Relaxed structures: R-3m Sr2NBr(10-14) on P3221 SiO2(10-10)

3 cells of Sr2NBr(10-14) on 4 of SiO2(10-10), with [12-3-1] along [1-210]; the film is strained by +3.6% and +0.3% in the plane and −0.8% along its normal. The learned potential PET-MAD placed the film on the substrate, for up to three pairs of terminations. DFT then relaxed up to 6 Å on each side of the interface, with the rest of the substrate held and the rest of the film rigid, and the same atoms of each slab alone.

The interface (21 Br, 21 N, 120 O, 60 Si and 42 Sr atoms), relaxed in r2SCAN+rVV10:
264
Lattice="-9.748 0 0 -4.874 -10.7655 0 0 0 53.76" pbc="T T F"
O -10.149 -6.26 6.734
O -5.275 -6.26 6.734
O -5.275 -0.878 6.734
O -0.401 -0.878 6.734
Si -9.779 -7.012 7.985
Si -4.905 -7.012 7.985
Si -9.779 -1.629 7.985
Si -4.905 -1.629 7.985
O -10.487 -8.347 8.527
O -5.613 -8.347 8.527
O -10.487 -2.964 8.527
O -5.613 -2.964 8.527
O -8.673 -6.57 9.081
O -3.799 -6.57 9.081
O -8.673 -1.187 9.081
O -3.799 -1.187 9.081
O -12.494 -9.588 9.671
O -7.62 -9.588 9.671
O -7.62 -4.205 9.671
O -2.746 -4.205 9.671
Si -11.027 -8.972 9.917
Si -6.153 -8.972 9.917
Si -11.027 -3.589 9.917
Si -6.153 -3.589 9.917
Si -8.588 -5.385 10.193
Si -3.714 -5.385 10.193
Si -8.588 -0.003 10.193
Si -3.714 -0.003 10.193
O -10.067 -10.167 10.423
O -5.193 -10.167 10.423
O -10.067 -4.784 10.423
O -5.193 -4.784 10.423
O -11.06 -7.793 11.019
O -6.186 -7.793 11.019
O -6.186 -2.411 11.019
O -1.312 -2.411 11.019
O -8.052 -6.005 11.576
O -3.178 -6.005 11.576
O -8.052 -0.623 11.576
O -3.178 -0.623 11.576
Si -12.003 -7.187 12.179
Si -7.129 -7.187 12.179
Si -7.129 -1.804 12.179
Si -2.255 -1.804 12.179
O -12.946 -8.37 12.744
O -8.072 -8.37 12.744
O -8.072 -2.987 12.744
O -3.198 -2.987 12.744
O -11.078 -6.573 13.344
O -6.204 -6.573 13.344
O -6.204 -1.19 13.344
O -1.33 -1.19 13.344
O -10.093 -9.575 13.912
O -5.219 -9.575 13.912
O -10.093 -4.193 13.912
O -5.219 -4.193 13.912
Si -13.49 -8.971 14.138
Si -8.616 -8.971 14.138
Si -8.616 -3.588 14.138
Si -3.742 -3.588 14.138
Si -11.053 -5.383 14.438
Si -6.179 -5.383 14.438
Si -6.179 0 14.438
Si -1.305 0 14.438
O -12.53 -10.161 14.664
O -7.656 -10.161 14.664
O -7.656 -4.779 14.664
O -2.782 -4.779 14.664
O -8.641 -7.781 15.233
O -3.767 -7.781 15.233
O -8.641 -2.398 15.233
O -3.767 -2.398 15.233
O -10.51 -5.987 15.831
O -5.636 -5.987 15.831
O -5.636 -0.604 15.831
O -0.762 -0.604 15.831
Si -9.575 -7.177 16.399
Si -4.701 -7.177 16.399
Si -9.575 -1.794 16.399
Si -4.701 -1.794 16.399
O -10.51 -8.367 16.967
O -5.636 -8.367 16.967
O -10.51 -2.984 16.967
O -5.636 -2.984 16.967
O -8.641 -6.573 17.565
O -3.767 -6.573 17.565
O -8.641 -1.19 17.565
O -3.767 -1.19 17.565
O -12.53 -9.575 18.134
O -7.656 -9.575 18.134
O -7.656 -4.193 18.134
O -2.782 -4.193 18.134
Si -11.053 -8.971 18.36
Si -6.179 -8.971 18.36
Si -11.053 -3.588 18.36
Si -6.179 -3.588 18.36
Si -8.616 -5.383 18.66
Si -3.742 -5.383 18.66
Si -8.616 0 18.66
Si -3.742 0 18.66
O -10.093 -10.161 18.885
O -5.219 -10.161 18.885
O -10.093 -4.779 18.885
O -5.219 -4.779 18.885
O -11.078 -7.781 19.454
O -6.204 -7.781 19.454
O -6.204 -2.398 19.454
O -1.33 -2.398 19.454
O -8.073 -5.987 20.052
O -3.199 -5.987 20.052
O -8.073 -0.604 20.052
O -3.199 -0.604 20.052
Si -12.012 -7.177 20.62
Si -7.138 -7.177 20.62
Si -7.138 -1.794 20.62
Si -2.264 -1.794 20.62
O -12.947 -8.367 21.188
O -8.073 -8.367 21.188
O -8.073 -2.984 21.188
O -3.199 -2.984 21.188
O -11.078 -6.573 21.786
O -6.204 -6.573 21.786
O -6.204 -1.19 21.786
O -1.33 -1.19 21.786
O -10.093 -9.575 22.355
O -5.219 -9.575 22.355
O -10.093 -4.193 22.355
O -5.219 -4.193 22.355
Si -13.49 -8.971 22.581
Si -8.616 -8.971 22.581
Si -8.616 -3.588 22.581
Si -3.742 -3.588 22.581
Si -11.032 -10.76 22.876
Si -6.202 -10.753 22.857
Si -11.05 -5.386 22.882
Si -6.175 -5.405 22.903
O -12.518 -10.161 23.107
O -7.672 -10.162 23.106
O -7.637 -4.754 23.126
O -2.789 -4.794 23.093
O -8.589 -7.722 23.584
O -8.724 -2.365 23.606
O -3.717 -2.431 23.715
O -3.815 -7.839 23.813
O -5.456 -0.518 24.224
O -5.707 -6.115 24.291
O -10.514 -6.012 24.262
O -0.863 -0.607 24.261
Si -9.754 -1.879 24.733
Si -9.491 -7.152 24.794
Si -4.659 -1.767 24.841
Si -4.744 -7.204 25.019
O -10.734 -3.068 25.223
O -5.825 -2.839 25.206
O -10.326 -8.404 25.365
O -5.394 -8.574 25.713
O -8.478 -6.581 25.882
O -8.803 -1.316 25.878
O -7.94 -4.058 26.248
O -3.804 -1.376 26.161
O -11.64 -10.31 26.348
O -4.217 -6.385 26.356
Si -6.612 -3.244 26.544
Si -11.072 -3.691 26.679
Si -10.589 -9.131 26.782
O -2.886 -4.21 26.839
Si -7.853 -0.552 26.875
Si -5.559 -9.457 27.048
O -6.702 -10.584 27.068
Si -8.532 -5.435 27.077
O -10.201 -5.025 27.082
O -9.204 -9.864 27.335
O -5.519 -4.109 27.432
Si -3.357 -0.454 27.445
Si -4.126 -5.106 27.451
O -6.951 -1.859 27.455
O -13.913 -10.29 27.593
O -11.192 -8.224 27.91
O -10.818 -2.671 27.88
O -5.799 -8.363 28.274
N -3.353 -1.029 29.029
Sr -13.145 -8.017 29.116
N -4 -5.495 29.096
Sr -0.722 -0.856 29.281
Sr -6.661 -6.272 29.431
Sr -11.391 -4.532 29.364
Sr -5.309 -2.498 29.506
N -6.011 -8.863 29.752
Br -11.804 -10.697 29.948
Sr -8.837 -9.523 29.871
Br -8.348 -3.376 29.886
Br -9.739 -6.767 30.071
Sr -6.101 -8.672 32.193
Sr -4.496 -5.138 32.252
Sr -3.01 -1.448 32.29
Br -12.615 -7.947 32.443
N -8.589 -9.796 32.538
Br -11.11 -4.276 32.486
N -5.209 -2.64 32.485
Br -9.542 -0.806 32.477
N -6.763 -6.195 32.603
Sr -7.64 -3.722 32.728
Sr -6.136 -0.084 32.8
Sr -9.257 -7.253 32.857
Sr -8.631 -9.726 35.141
Sr -7.006 -6.138 35.141
Sr -5.382 -2.549 35.141
Br -5.361 -9.022 35.382
N -9.428 -7.229 35.379
Br -3.736 -5.434 35.382
N -7.803 -3.64 35.379
Br -2.111 -1.845 35.382
N -6.178 -0.052 35.379
Sr -11.843 -8.325 35.614
Sr -10.219 -4.736 35.614
Sr -8.594 -1.148 35.614
Sr -9.518 -7.181 38.005
Sr -7.894 -3.593 38.005
Sr -6.269 -0.004 38.005
Br -7.873 -10.066 38.245
N -11.94 -8.272 38.242
Br -6.248 -6.477 38.245
N -10.315 -4.684 38.242
Br -4.623 -2.889 38.245
N -8.69 -1.095 38.242
Sr -4.607 -9.368 38.477
Sr -2.982 -5.78 38.477
Sr -1.358 -2.191 38.477
Sr -12.03 -8.225 40.867
Sr -10.405 -4.636 40.867
Sr -8.781 -1.048 40.867
N -4.704 -9.316 41.105
Br -8.76 -7.52 41.108
N -3.079 -5.727 41.105
Br -7.135 -3.932 41.108
N -1.454 -2.139 41.105
Br -5.511 -0.343 41.108
Sr -7.119 -10.412 41.34
Sr -5.494 -6.823 41.34
Sr -3.87 -3.235 41.34
Sr -4.817 -9.275 43.773
Sr -3.193 -5.687 43.773
Sr -1.568 -2.098 43.773
N -7.218 -10.36 43.963
Br -11.328 -8.546 43.969
N -5.593 -6.771 43.963
Br -9.703 -4.957 43.969
N -3.968 -3.183 43.963
Br -8.078 -1.369 43.969
Sr -8.031 -7.843 44.127
Sr -6.406 -4.255 44.127
Sr -4.782 -0.666 44.127
Sr -7.409 -10.278 46.58
N -8.257 -7.754 46.593
Sr -5.784 -6.689 46.58
N -6.633 -4.165 46.593
Sr -4.16 -3.101 46.58
N -5.008 -0.577 46.593
Br -13.898 -9.564 47.006
Sr -10.498 -8.91 46.973
Br -12.273 -5.975 47.006
Sr -8.874 -5.322 46.973
Br -10.649 -2.387 47.006
Sr -7.249 -1.733 46.973

The strained slab of R-3m Sr2NBr(10-14) alone (21 Br, 21 N and 42 Sr atoms), relaxed in r2SCAN+rVV10:
84
Lattice="-9.748 0 0 -4.874 -10.7655 0 0 0 30.72" pbc="T T F"
Br -10.637 -7.779 6.586
Br -2.513 -4.191 6.586
Br -4.138 -0.602 6.586
Sr -12.422 -10.7 6.658
Sr -4.299 -7.112 6.658
Sr -5.924 -3.523 6.659
N -4.919 -9.551 7.032
Sr -7.379 -8.49 7.04
N -6.543 -5.963 7.032
Sr -9.004 -4.901 7.041
N -8.168 -2.374 7.032
Sr -0.88 -1.313 7.04
Sr -5.134 -9.642 9.49
Sr -6.759 -6.053 9.49
Sr -8.384 -2.464 9.49
Br -11.586 -10.348 9.626
N -7.577 -8.576 9.634
Br -3.463 -6.759 9.626
N -9.202 -4.988 9.634
Br -5.087 -3.171 9.627
N -1.078 -1.399 9.634
Sr -9.975 -7.489 9.829
Sr -1.852 -3.901 9.83
Sr -3.477 -0.312 9.83
Sr -7.668 -8.621 12.258
Sr -9.293 -5.033 12.258
Sr -1.169 -1.444 12.258
Br -4.398 -9.326 12.499
N -10.089 -7.531 12.495
Br -6.022 -5.737 12.499
N -1.966 -3.942 12.495
Br -7.647 -2.149 12.499
N -3.591 -0.354 12.495
Sr -10.88 -10.023 12.731
Sr -12.505 -6.435 12.731
Sr -4.382 -2.846 12.731
Sr -10.18 -7.578 15.121
Sr -2.057 -3.99 15.121
Sr -3.681 -0.401 15.121
N -10.977 -10.076 15.358
Br -6.91 -8.282 15.362
N -12.601 -6.487 15.358
Br -8.534 -4.694 15.362
N -4.478 -2.899 15.358
Br -10.159 -1.105 15.362
Sr -13.392 -8.98 15.594
Sr -5.269 -5.391 15.594
Sr -6.893 -1.803 15.594
Sr -11.067 -10.123 17.984
Sr -12.692 -6.535 17.984
Sr -4.569 -2.946 17.984
N -13.489 -9.032 18.221
Br -9.422 -7.239 18.225
N -5.365 -5.444 18.221
Br -11.046 -3.65 18.225
N -6.99 -1.855 18.221
Br -2.923 -0.062 18.225
Sr -6.156 -7.936 18.457
Sr -7.781 -4.348 18.457
Sr -9.405 -0.759 18.457
Sr -13.602 -9.073 20.889
Sr -5.479 -5.484 20.889
Sr -7.104 -1.896 20.889
Br -10.365 -9.802 21.086
N -6.255 -7.988 21.08
Br -11.989 -6.213 21.086
N -7.88 -4.4 21.08
Br -3.866 -2.625 21.086
N -9.504 -0.811 21.08
Sr -7.068 -10.504 21.243
Sr -8.693 -6.916 21.243
Sr -10.317 -3.327 21.243
N -7.294 -10.594 23.71
Sr -6.446 -8.07 23.697
N -8.919 -7.005 23.71
Sr -8.071 -4.482 23.697
N -10.544 -3.417 23.71
Sr -9.695 -0.893 23.697
Sr -9.535 -9.438 24.09
Br -12.935 -8.784 24.123
Sr -11.16 -5.849 24.09
Br -4.812 -5.196 24.123
Sr -3.037 -2.261 24.09
Br -6.436 -1.607 24.123

The interface (21 Br, 21 N, 120 O, 60 Si and 42 Sr atoms), relaxed in r2SCAN+rVV10:
264
Lattice="-9.748 0 0 -4.874 -10.7655 0 0 0 53.76" pbc="T T F"
O -8.764 -6.82 7.312
O -3.89 -6.82 7.312
O -8.764 -1.437 7.312
O -3.89 -1.437 7.312
O -11.87 -10.005 7.551
O -6.995 -10.005 7.551
O -6.995 -4.622 7.551
O -2.122 -4.622 7.551
Si -8.28 -5.601 8.101
Si -3.406 -5.601 8.101
Si -8.28 -0.218 8.101
Si -3.406 -0.218 8.101
Si -10.784 -9.182 8.319
Si -5.91 -9.182 8.319
Si -10.784 -3.799 8.319
Si -5.91 -3.799 8.319
O -9.342 -9.734 8.408
O -4.468 -9.734 8.408
O -9.342 -4.351 8.408
O -4.468 -4.351 8.408
O -11.064 -7.964 9.264
O -6.19 -7.964 9.264
O -6.19 -2.581 9.264
O -1.316 -2.581 9.264
O -7.778 -5.902 9.666
O -2.904 -5.902 9.666
O -7.778 -0.52 9.666
O -2.904 -0.52 9.666
Si -11.986 -7.179 10.361
Si -7.112 -7.179 10.361
Si -7.112 -1.796 10.361
Si -2.238 -1.796 10.361
O -12.996 -8.296 10.936
O -8.122 -8.296 10.936
O -8.122 -2.913 10.936
O -3.248 -2.913 10.936
O -11.05 -6.605 11.547
O -6.176 -6.605 11.547
O -6.176 -1.223 11.547
O -1.302 -1.223 11.547
O -10.09 -9.585 12.07
O -5.216 -9.585 12.07
O -10.09 -4.202 12.07
O -5.216 -4.202 12.07
Si -13.493 -8.963 12.315
Si -8.619 -8.963 12.315
Si -8.619 -3.581 12.315
Si -3.745 -3.581 12.315
Si -11.053 -5.383 12.616
Si -6.179 -5.383 12.616
Si -6.179 0 12.616
Si -1.305 0 12.616
O -12.53 -10.161 12.842
O -7.656 -10.161 12.842
O -7.656 -4.779 12.842
O -2.782 -4.779 12.842
O -8.641 -7.781 13.411
O -3.767 -7.781 13.411
O -8.641 -2.398 13.411
O -3.767 -2.398 13.411
O -10.51 -5.987 14.008
O -5.636 -5.987 14.008
O -5.636 -0.604 14.008
O -0.762 -0.604 14.008
Si -9.575 -7.177 14.577
Si -4.701 -7.177 14.577
Si -9.575 -1.794 14.577
Si -4.701 -1.794 14.577
O -10.51 -8.367 15.145
O -5.636 -8.367 15.145
O -10.51 -2.984 15.145
O -5.636 -2.984 15.145
O -8.641 -6.573 15.743
O -3.767 -6.573 15.743
O -8.641 -1.19 15.743
O -3.767 -1.19 15.743
O -12.53 -9.575 16.311
O -7.656 -9.575 16.311
O -7.656 -4.193 16.311
O -2.782 -4.193 16.311
Si -11.053 -8.971 16.537
Si -6.179 -8.971 16.537
Si -11.053 -3.588 16.537
Si -6.179 -3.588 16.537
Si -8.616 -5.383 16.837
Si -3.742 -5.383 16.837
Si -8.616 0 16.837
Si -3.742 0 16.837
O -10.093 -10.161 17.063
O -5.219 -10.161 17.063
O -10.093 -4.779 17.063
O -5.219 -4.779 17.063
O -11.078 -7.781 17.631
O -6.204 -7.781 17.631
O -6.204 -2.398 17.631
O -1.33 -2.398 17.631
O -8.073 -5.987 18.23
O -3.199 -5.987 18.23
O -8.073 -0.604 18.23
O -3.199 -0.604 18.23
Si -12.012 -7.177 18.798
Si -7.138 -7.177 18.798
Si -7.138 -1.794 18.798
Si -2.264 -1.794 18.798
O -12.947 -8.367 19.366
O -8.073 -8.367 19.366
O -8.073 -2.984 19.366
O -3.199 -2.984 19.366
O -11.078 -6.573 19.964
O -6.204 -6.573 19.964
O -6.204 -1.19 19.964
O -1.33 -1.19 19.964
O -10.093 -9.575 20.532
O -5.219 -9.575 20.532
O -10.093 -4.193 20.532
O -5.219 -4.193 20.532
Si -13.49 -8.971 20.758
Si -8.616 -8.971 20.758
Si -8.616 -3.588 20.758
Si -3.742 -3.588 20.758
Si -11.053 -5.383 21.058
Si -6.179 -5.383 21.058
Si -6.179 0 21.058
Si -1.305 0 21.058
O -12.53 -10.161 21.284
O -7.656 -10.161 21.284
O -7.656 -4.779 21.284
O -2.782 -4.779 21.284
O -8.641 -7.781 21.852
O -3.767 -7.781 21.852
O -8.641 -2.398 21.852
O -3.767 -2.398 21.852
O -10.584 -6.065 22.445
O -5.594 -0.592 22.439
O -5.534 -5.911 22.453
O -0.773 -0.594 22.452
Si -9.68 -7.302 22.969
Si -4.74 -7.207 23.013
Si -9.651 -1.845 22.966
Si -4.763 -1.83 23.036
O -10.62 -3.116 23.254
O -10.526 -8.627 23.384
O -5.855 -8.319 23.385
O -5.894 -2.807 23.704
O -8.85 -6.739 24.224
O -8.862 -1.343 24.276
O -3.848 -1.345 24.284
O -3.928 -6.948 24.384
O -3.014 -4.204 24.408
O -7.961 -4.284 24.455
Si -11.242 -3.629 24.635
O -12.469 -9.882 24.677
O -7.764 -9.349 24.786
Si -11.153 -8.965 24.836
Si -6.253 -8.77 24.879
Si -6.616 -3.558 24.951
Si -8.899 -5.418 25.138
O -5.299 -10.004 25.32
O -10.385 -4.815 25.28
Si -8.784 -0.053 25.269
O -5.548 -4.72 25.388
O -11.416 -7.491 25.466
O -1.697 -2.285 25.549
Si -3.994 -4.455 25.676
Si -3.197 -1.713 25.713
O -10.152 -9.769 25.835
O -6.271 -7.52 25.941
Si -12.967 -7.179 25.859
Si -8.573 -9.665 26.143
O -6.924 -2.743 26.336
O -4.009 -2.967 26.447
O -8.35 -5.896 26.582
O -3.434 -5.684 26.567
O -3.192 -0.386 26.631
O -8.458 -0.676 26.735
O -13.384 -8.292 26.891
O -8.215 -8.511 27.227
Si -7.294 -7.05 27.167
O -9.498 -3.118 27.332
Si -8.183 -2.234 27.394
Sr -5.502 -3.2 28.614
Sr -12.467 -10.175 28.69
N -6.803 -6.54 28.673
Sr -4.376 -7.275 28.878
Sr -9.191 -4.968 28.914
N -7.651 -2.074 28.981
Br -10.733 -7.641 29.145
Sr -0.913 -1.259 29.104
Br -2.53 -4.109 29.182
Br -4.326 -0.562 29.348
N -5.033 -9.656 29.488
Sr -7.456 -8.882 29.6
Sr -8.282 -2.444 31.592
Sr -6.833 -6.114 31.677
N -9.062 -4.945 31.817
Br -5.157 -3.288 31.838
Sr -5.035 -9.747 31.867
Br -3.547 -6.755 31.937
N -0.988 -1.459 31.94
Br -11.59 -10.343 31.956
N -7.602 -8.532 32.066
Sr -11.495 -3.908 32.124
Sr -9.983 -7.506 32.167
Sr -3.441 -0.388 32.258
Sr -7.619 -8.641 34.566
Sr -9.244 -5.052 34.566
Sr -1.12 -1.464 34.566
Br -4.349 -9.345 34.807
N -10.04 -7.55 34.803
Br -5.973 -5.757 34.807
N -1.917 -3.962 34.803
Br -7.598 -2.168 34.807
N -3.542 -0.373 34.803
Sr -10.831 -10.043 35.039
Sr -12.456 -6.454 35.039
Sr -4.332 -2.866 35.039
Sr -10.131 -7.597 37.429
Sr -2.008 -4.009 37.429
Sr -3.632 -0.42 37.429
N -10.928 -10.095 37.666
Br -6.861 -8.302 37.67
N -12.552 -6.506 37.666
Br -8.485 -4.713 37.67
N -4.429 -2.918 37.666
Br -10.11 -1.125 37.67
Sr -13.343 -8.999 37.902
Sr -5.22 -5.411 37.902
Sr -6.844 -1.822 37.902
Sr -11.018 -10.142 40.292
Sr -12.643 -6.554 40.292
Sr -4.519 -2.965 40.292
N -13.44 -9.052 40.529
Br -9.373 -7.258 40.533
N -5.316 -5.463 40.529
Br -10.997 -3.67 40.533
N -6.941 -1.875 40.529
Br -2.874 -0.081 40.533
Sr -6.107 -7.956 40.765
Sr -7.732 -4.367 40.765
Sr -9.356 -0.779 40.765
Sr -13.553 -9.092 43.197
Sr -5.43 -5.504 43.197
Sr -7.055 -1.915 43.197
Br -10.316 -9.821 43.394
N -6.206 -8.008 43.388
Br -11.94 -6.233 43.394
N -7.83 -4.419 43.388
Br -3.817 -2.644 43.394
N -9.455 -0.831 43.388
Sr -7.019 -10.524 43.551
Sr -8.644 -6.935 43.551
Sr -10.268 -3.347 43.551
N -7.245 -10.613 46.018
Sr -6.397 -8.09 46.004
N -8.87 -7.025 46.018
Sr -8.021 -4.501 46.004
N -10.494 -3.436 46.018
Sr -9.646 -0.913 46.004
Sr -9.486 -9.457 46.398
Br -12.886 -8.803 46.431
Sr -11.111 -5.869 46.398
Br -4.763 -5.215 46.431
Sr -2.988 -2.28 46.398
Br -6.387 -1.627 46.431
